Relaxed structures from a DFT study of these cases:
- tetrakis(dimethylamido)hafnium adsorbed on a full inhibitor layer of ethanol (bound by EtOH + OH* → C2H5O* + H2O; 4.5 per nm²) on hydroxylated monoclinic ZrO2(-111), with 4.5 bridging OH per nm²
- the reaction [C2H5O]* + Hf(NMe2)4 → NMe2* + [C2H5O]Hf(NMe2)3 (Hf(NMe2)4 = tetrakis(dimethylamido)hafnium) at a full inhibitor layer of ethanol (bound by EtOH + OH* → C2H5O* + H2O; 4.5 per nm²) on hydroxylated monoclinic ZrO2(-111), with 4.5 bridging OH per nm²
- tetrakis(dimethylamido)hafnium adsorbed on a full inhibitor layer of ethanol (bound by EtOH + OH* → C2H5O* + H2O; 4.5 per nm²), less one molecule per cell, on hydroxylated monoclinic ZrO2(-111), with 4.5 bridging OH per nm²
- the reaction O-H* + Hf(NMe2)4 → O-Hf(NMe2)3* + HNMe2 (Hf(NMe2)4 = tetrakis(dimethylamido)hafnium) at a full inhibitor layer of ethanol (bound by EtOH + OH* → C2H5O* + H2O; 4.5 per nm²), less one molecule per cell, on hydroxylated monoclinic ZrO2(-111), with 4.5 bridging OH per nm²
- the reaction [C2H5O]* + Hf(NMe2)4 → NMe2* + [C2H5O]Hf(NMe2)3 (Hf(NMe2)4 = tetrakis(dimethylamido)hafnium) at a full inhibitor layer of ethanol (bound by EtOH + OH* → C2H5O* + H2O; 4.5 per nm²), less one molecule per cell, on hydroxylated monoclinic ZrO2(-111), with 4.5 bridging OH per nm²

They can include metastable forms and reference structures, such as a clean host or a free molecule. Learned potentials proposed many of the starting structures, and made any amorphous part.

A slab (C16H49HfN3O78Zr36), relaxed in r2SCAN+rVV10 with the first 45 atoms held:
183
Lattice="11.9703 0 0 -4.9808 11.1149 0 0 0 30" pbc="T T F"
H 0.136 2.003 6.001
H 6.455 5.707 6.001
H 0.808 9.414 6
H 7.439 2.711 6.131
H 1.79 6.416 6.131
H -3.862 10.115 6.135
O -0.314 2.757 6.399
O 6.005 6.461 6.4
O 0.357 10.167 6.4
O 7.946 3.331 6.665
O 2.297 7.037 6.664
O -3.355 10.739 6.665
O 10.665 0.424 7.316
O 5.014 4.129 7.315
O -0.636 7.834 7.316
O 4.149 0.677 7.63
O 8.146 0.699 7.563
Zr 9.684 2.355 7.648
O -1.501 4.382 7.631
O 2.496 4.404 7.561
Zr 4.033 6.059 7.648
O -3.155 8.109 7.562
O 4.819 8.087 7.63
Zr -1.617 9.764 7.648
Zr 3.741 2.632 8.046
Zr -1.91 6.337 8.046
Zr 4.411 10.042 8.046
Zr 6.226 0.108 8.101
Zr 0.575 3.813 8.1
Zr 6.894 7.518 8.101
O 1.751 2.014 8.175
O 8.07 5.719 8.178
O 2.42 9.424 8.178
Zr 0.501 0.4 8.405
Zr 6.821 4.106 8.405
Zr 1.17 7.811 8.405
O 5.89 2.14 8.743
O 0.24 5.845 8.743
O 6.559 9.55 8.743
O -0.659 2.231 9.026
O 5.661 5.936 9.027
O 0.01 9.641 9.027
O 8.57 3.07 9.241
O 2.919 6.775 9.241
O -2.731 10.48 9.241
O 3.8 3.027 9.977
O -1.855 6.714 9.979
O 4.47 10.413 9.998
O 6.678 0.189 10.33
O 1.025 3.881 10.3
O 7.343 7.604 10.306
O 0.248 0.31 10.542
O 6.557 4.015 10.536
O 0.914 7.741 10.542
Zr -0.087 5.74 10.849
Zr 6.204 9.441 10.846
Zr 5.555 2.039 10.853
O 4.247 0.461 11.031
O -1.393 4.172 11.049
O 4.914 7.876 11.05
Zr -0.275 2.326 11.14
Zr 6.06 6.022 11.158
Zr 0.391 9.746 11.197
Zr 8.617 3.563 11.266
Zr 2.96 7.253 11.272
Zr -2.662 10.973 11.262
O 9.743 1.73 11.405
O -1.579 9.151 11.433
O 4.116 5.437 11.46
Zr 8.429 0.167 11.595
Zr 2.769 3.875 11.568
Zr -2.879 7.536 11.559
O 1.781 1.873 11.886
O 8.113 5.564 11.878
O 2.477 9.28 11.888
O 1.65 5.706 12.04
O 7.308 1.99 12.089
O -4.009 9.4 12.104
O 4.478 2.858 12.419
O -1.097 6.675 12.416
O 5.264 10.357 12.485
O -0.235 2.727 13.186
O 6.173 6.629 13.154
O 0.437 10.165 13.228
O 9.021 3.651 13.41
O 3.279 7.339 13.477
O -2.359 11.069 13.481
O 8.121 0.086 13.69
O 2.461 3.8 13.669
O -3.206 7.418 13.651
O 6.492 3.927 13.899
Zr 1.538 1.777 14.035
Zr 2.18 9.188 14.033
Zr 7.863 5.412 14.124
Zr -3.588 9.446 14.18
Zr 7.712 2.123 14.305
Zr 4.557 3.362 14.351
Zr 2.046 5.772 14.393
Zr -1.113 7.031 14.375
O 0.888 7.619 14.382
Zr 5.24 10.733 14.443
O 0.297 0.174 14.513
O 0.06 5.184 14.472
Zr 5.084 7.298 14.641
Zr -1.254 3.597 14.688
O 5.793 1.602 14.814
O 6.485 8.928 14.789
O 4.166 5.35 14.928
Zr -0.593 11.059 14.911
O 9.719 1.597 15.009
O -1.722 9.011 14.989
O 3.3 1.826 15.079
O -2.292 5.493 15.148
O 4.01 9.154 15.111
O 0.438 2.715 15.708
O 6.717 6.302 15.695
O 1.269 10.129 15.69
O 7.969 3.512 15.911
O 1.956 5.939 16.391
H 2.911 11.04 16.524
H 9.832 3.286 16.837
C 1.944 10.613 16.835
O -1.037 10.963 16.856
H 1.494 1.515 16.995
C 1.009 2.501 16.994
H 0.026 5.528 16.963
H 0.483 7.244 16.998
H -3.566 9.871 17.015
C 8.771 3.56 17.053
C 6.56 6.098 17.09
H 1.795 3.247 17.153
C 0.852 6.22 17.201
H 4.42 6.483 17.178
H 6.341 0.314 17.277
H 4.837 2.755 17.341
H 6.435 5.028 17.286
H 8.815 4.587 17.431
H 5.456 7.945 17.369
H 2.709 8.682 17.396
H 7.472 6.433 17.599
C 5.356 6.876 17.597
H 6.868 10.515 17.635
H 8.448 1.568 17.815
H 3.715 4.035 17.869
C 2.172 9.517 17.851
C -4.182 9.97 17.915
H -0.791 1.811 17.965
C 0.003 2.545 18.12
C 8.322 2.602 18.139
C 4.388 3.235 18.219
H -0.445 3.537 18.219
H 7.483 8.955 18.215
H 1.214 9.162 18.234
H 7.267 2.764 18.369
Hf 3.439 0.266 18.649
C 1.197 6.086 18.671
H 5.262 6.794 18.683
H 2.759 9.894 18.693
H 5.201 3.725 18.779
H 1.56 5.077 18.873
N 3.718 2.25 19.038
H 1.979 6.794 18.954
N -3.432 10.633 18.955
H 0.509 2.307 19.058
H 8.905 2.752 19.05
H 0.318 6.27 19.293
H -1.326 8.608 19.823
H 11.848 0.112 20.123
H 2.503 3.6 20.146
N -0.405 10.479 20.101
C -4.162 10.659 20.203
C 3.251 2.806 20.289
H 0.375 8.52 20.313
C -0.562 9.082 20.447
H 7.545 9.644 20.538
H 5.726 1.037 20.624
H 1.611 10.607 20.74
H 2.79 2.031 20.911
H 4.078 3.24 20.873
C 0.636 11.098 20.891
H 1.419 0.003 20.994
H -0.865 8.954 21.498
H 0.416 11.041 21.969

A slab (C10H32O78Zr36), relaxed in r2SCAN+rVV10 with the first 45 atoms held:
156
Lattice="11.9703 0 0 -4.9808 11.1149 0 0 0 27.5" pbc="T T F"
H 0.136 2.003 6.001
H 6.455 5.707 6.001
H 0.808 9.414 6
H 7.439 2.711 6.131
H 1.79 6.416 6.131
H -3.862 10.115 6.135
O -0.314 2.757 6.399
O 6.005 6.461 6.4
O 0.357 10.167 6.4
O 7.946 3.331 6.665
O 2.297 7.037 6.664
O -3.355 10.739 6.665
O 10.665 0.424 7.316
O 5.014 4.129 7.315
O -0.636 7.834 7.316
O 4.149 0.677 7.63
O 8.146 0.699 7.563
Zr 9.684 2.355 7.648
O -1.501 4.382 7.631
O 2.496 4.404 7.561
Zr 4.033 6.059 7.648
O -3.155 8.109 7.562
O 4.819 8.087 7.63
Zr -1.617 9.764 7.647
Zr 3.741 2.632 8.046
Zr -1.91 6.337 8.046
Zr 4.411 10.042 8.046
Zr 6.226 0.108 8.101
Zr 0.575 3.813 8.1
Zr 6.894 7.518 8.101
O 1.751 2.014 8.175
O 8.07 5.719 8.178
O 2.42 9.424 8.178
Zr 0.501 0.4 8.405
Zr 6.821 4.106 8.405
Zr 1.17 7.811 8.405
O 5.89 2.14 8.743
O 0.24 5.845 8.743
O 6.559 9.55 8.743
O -0.659 2.231 9.026
O 5.661 5.936 9.027
O 0.01 9.641 9.027
O 8.57 3.07 9.241
O 2.919 6.775 9.241
O -2.731 10.48 9.241
O 3.799 3.034 9.985
O -1.851 6.736 9.984
O 4.471 10.446 9.983
O 6.681 0.183 10.306
O 1.029 3.887 10.305
O 7.349 7.596 10.305
O 0.246 0.322 10.541
O 6.567 4.027 10.539
O 0.914 7.73 10.54
Zr 5.554 2.035 10.851
Zr -0.097 5.735 10.854
Zr 6.221 9.441 10.851
O 4.246 0.467 11.017
O -1.407 4.168 11.023
O 4.909 7.872 11.012
Zr -0.261 2.33 11.15
Zr 6.05 6.037 11.137
Zr 0.401 9.741 11.14
Zr 8.619 3.547 11.267
Zr 2.964 7.252 11.27
Zr -2.684 10.97 11.266
O -1.545 9.148 11.441
O 9.762 1.731 11.457
O 4.108 5.442 11.452
Zr 8.423 0.165 11.583
Zr 2.77 3.87 11.591
Zr -2.874 7.581 11.58
O 1.803 1.877 11.894
O 8.12 5.578 11.885
O 2.462 9.281 11.889
O 7.303 1.992 12.065
O 1.648 5.694 12.067
O -3.996 9.403 12.068
O 4.534 2.909 12.444
O -1.126 6.614 12.445
O 5.174 10.279 12.444
O 6.158 6.613 13.147
O -0.151 2.911 13.154
O 0.488 10.283 13.158
O -2.298 11.065 13.434
O 8.989 3.656 13.456
O 3.324 7.357 13.46
O 8.134 0.073 13.71
O 2.494 3.783 13.715
O -3.165 7.502 13.706
Zr 7.889 5.492 14.03
Zr 2.232 9.191 14.04
O 0.213 0.227 14.053
Zr 1.567 1.767 14.07
O 6.563 3.942 14.182
O 0.902 7.642 14.202
Zr -3.569 9.535 14.344
Zr 7.744 2.1 14.371
Zr 4.582 3.338 14.388
Zr 2.085 5.801 14.385
Zr -1.078 7.035 14.394
Zr 5.25 10.742 14.381
O 5.778 1.528 14.699
Zr -1.225 3.602 14.664
O 0.106 5.244 14.689
Zr 5.094 7.303 14.668
Zr -0.568 11.017 14.67
O 6.46 8.962 14.755
O 9.833 1.623 14.914
O 4.195 5.354 14.923
O -1.503 9.03 14.982
O 3.349 1.759 15.138
O -2.34 5.457 15.155
O 3.992 9.144 15.152
O 0.456 2.639 15.667
O 6.794 6.368 15.692
O 1.124 10.063 15.692
O -3.359 10.566 16.129
O 7.835 2.677 16.303
O 2.143 6.329 16.323
H 8.017 7.711 16.69
H 7.168 0.299 16.848
H 6.504 4.173 16.794
H 0.806 7.818 16.806
H -2.736 10.183 16.754
C 7.335 6.87 16.902
C 1.585 10.501 16.962
H 5.965 2.52 17.142
C 0.564 2.563 17.082
H 0.268 6.162 17.144
C 6.846 3.188 17.151
C 1.147 6.832 17.164
H 0.74 1.521 17.369
H 10.39 2.505 17.398
H 1.43 3.159 17.399
H -0.874 4.147 17.417
H 7.93 6.084 17.379
H 5.674 8.176 17.362
H 2.23 9.728 17.393
H 4.738 0.448 17.454
C -0.713 3.099 17.705
C 6.217 7.336 17.813
C 0.399 10.771 17.868
H 5.515 6.519 18.001
H -0.2 9.865 17.997
C 7.366 3.308 18.573
H 8.235 3.969 18.603
C 1.652 6.951 18.591
H 2.523 7.609 18.629
H -0.665 3.082 18.796
H 6.607 7.688 18.77
H 5.703 0.003 18.852
H 7.674 2.33 18.95
H 1.952 5.972 18.971
H 6.598 3.713 19.237
H 0.879 7.358 19.248

A slab (C10H33NO77Zr36), relaxed in r2SCAN+rVV10 with the first 45 atoms held:
157
Lattice="11.9703 0 0 -4.9808 11.1149 0 0 0 30" pbc="T T F"
H 0.136 2.003 6.001
H 6.455 5.707 6.001
H 0.808 9.414 6
H 7.439 2.711 6.131
H 1.79 6.416 6.131
H -3.862 10.115 6.135
O -0.314 2.757 6.399
O 6.005 6.461 6.4
O 0.357 10.167 6.4
O 7.946 3.331 6.665
O 2.297 7.037 6.664
O -3.355 10.739 6.665
O 10.665 0.424 7.316
O 5.014 4.129 7.315
O -0.636 7.834 7.316
O 4.149 0.677 7.63
O 8.146 0.699 7.563
Zr 9.684 2.355 7.648
O -1.501 4.382 7.631
O 2.496 4.404 7.561
Zr 4.033 6.059 7.648
O -3.155 8.109 7.562
O 4.819 8.087 7.63
Zr -1.617 9.764 7.648
Zr 3.741 2.632 8.046
Zr -1.91 6.337 8.046
Zr 4.411 10.042 8.046
Zr 6.226 0.108 8.101
Zr 0.575 3.813 8.1
Zr 6.894 7.518 8.101
O 1.751 2.014 8.175
O 8.07 5.719 8.178
O 2.42 9.424 8.178
Zr 0.501 0.4 8.405
Zr 6.821 4.106 8.405
Zr 1.17 7.811 8.405
O 5.89 2.14 8.743
O 0.24 5.845 8.743
O 6.559 9.55 8.743
O -0.659 2.231 9.026
O 5.661 5.936 9.027
O 0.01 9.641 9.027
O 8.57 3.07 9.241
O 2.919 6.775 9.241
O -2.731 10.48 9.241
O 3.805 3.03 9.978
O -1.857 6.712 9.985
O 4.461 10.451 10.002
O 6.694 0.177 10.331
O 1.023 3.884 10.3
O 7.346 7.618 10.322
O 0.247 0.323 10.541
O 6.557 4.017 10.534
O 0.92 7.739 10.549
Zr -0.09 5.735 10.846
Zr 5.571 2.018 10.853
Zr 6.181 9.477 10.914
O 4.257 0.459 11.024
O 4.897 7.876 11.014
Zr -0.269 2.329 11.141
O -1.4 4.161 11.071
Zr 6.051 6.052 11.121
Zr 8.598 3.543 11.242
Zr 0.417 9.756 11.178
Zr -2.664 10.931 11.22
Zr 2.957 7.261 11.285
O 4.106 5.448 11.44
O -1.546 9.125 11.404
O 9.764 1.751 11.458
Zr 2.789 3.895 11.561
Zr -2.884 7.573 11.575
Zr 8.486 0.139 11.672
O 1.837 1.856 11.826
O 8.089 5.582 11.856
O 2.459 9.288 11.938
O 7.31 1.98 12.087
O 1.639 5.689 12.06
O -3.985 9.428 12.115
O 4.524 2.905 12.433
O -1.133 6.571 12.447
O 5.209 10.306 12.505
O 6.133 6.614 13.138
O -0.094 2.818 13.201
O 0.439 10.223 13.217
O 8.907 3.708 13.399
O -2.279 11.055 13.382
O 3.297 7.334 13.457
O 2.469 3.767 13.685
O -3.205 7.474 13.672
O 8.132 0.073 13.826
Zr 1.655 1.713 13.888
Zr 7.817 5.522 14.017
Zr 2.196 9.178 14.074
O 6.533 3.926 14.183
O 0.899 7.57 14.249
O 0.29 0.286 14.326
Zr -3.557 9.519 14.324
Zr 7.676 2.082 14.384
Zr 4.562 3.338 14.376
Zr 2.074 5.772 14.411
Zr -1.083 6.976 14.388
Zr -1.391 3.639 14.506
O 5.723 1.507 14.732
Zr 5.07 7.308 14.667
Zr 5.263 10.769 14.734
O 0.108 5.105 14.768
O 6.526 8.923 14.789
Zr -0.656 10.987 14.78
O 9.862 1.796 14.851
O 4.172 5.341 14.903
O -1.493 8.897 14.862
O 3.293 1.796 15.103
O -2.401 5.454 15.137
O 3.977 9.066 15.156
O 6.733 6.335 15.7
O 1.052 10.027 15.742
O -2.697 10.651 16.019
O 7.796 2.621 16.308
O 2.164 6.275 16.348
H -0.369 1.624 16.634
H -2.438 10 16.681
H 6.403 4.028 16.849
H 0.752 7.69 16.843
N 5.434 11.006 16.808
H 7.159 0.228 16.884
H 7.607 7.735 16.938
C 7.216 6.706 16.984
C 1.567 10.439 17.006
H 5.965 2.347 17.194
C 6.806 3.061 17.191
C 1.187 6.75 17.229
H 0.364 6.019 17.299
H 8.044 6.043 17.252
C 11.067 1.042 17.391
H 2.221 9.652 17.392
H 4.477 9.267 17.451
H 4.735 0.364 17.602
H 5.267 7.277 17.732
H 10.346 1.716 17.883
C 5.067 10.088 17.856
C 6.102 6.627 18.009
C 0.425 10.692 17.97
H -0.152 0.74 18.136
H 5.719 5.611 18.091
H -0.16 9.781 18.121
H 5.95 9.668 18.37
C 7.36 3.191 18.598
H 8.177 3.916 18.622
C 1.774 6.987 18.609
H 2.594 7.708 18.555
H 4.458 10.581 18.635
H 7.754 2.229 18.933
H 0.8 11.026 18.94
H 2.17 6.056 19.017
H 6.455 6.953 18.989
H 6.586 3.513 19.299
H 1.018 7.374 19.296

A molecule (C8H23HfN3O), relaxed in r2SCAN+rVV10:
36
C8H23HfN3O
C -3.187 1.453 -1.294
C -1.968 1.353 -2.193
O -0.917 0.685 -1.56
H -3.996 1.991 -1.793
H -2.936 1.982 -0.372
H -3.548 0.458 -1.029
H -2.227 0.82 -3.117
H -1.635 2.358 -2.485
Hf 0.209 -0.047 -0.165
C 1.155 -2.237 -1.993
N 0.787 -1.94 -0.623
C 0.805 -3.121 0.21
H 0.481 -2.977 -2.449
H 1.115 -1.334 -2.612
H 2.178 -2.637 -2.061
H 0.121 -3.897 -0.167
H 0.504 -2.873 1.23
H 1.808 -3.571 0.254
C 3.265 0.746 0.142
N 1.864 1.097 0.094
C 1.659 2.531 0.152
H 3.386 -0.337 0.081
H 3.735 1.089 1.075
H 3.827 1.2 -0.689
H 0.591 2.775 0.105
H 2.049 2.96 1.087
H 2.151 3.054 -0.681
C -1.985 -0.846 1.642
N -0.737 -0.107 1.627
C -0.45 0.509 2.901
H -2.176 -1.308 0.666
H -1.968 -1.657 2.385
H -2.846 -0.201 1.874
H 0.492 1.058 2.852
H -1.242 1.211 3.203
H -0.363 -0.241 3.701
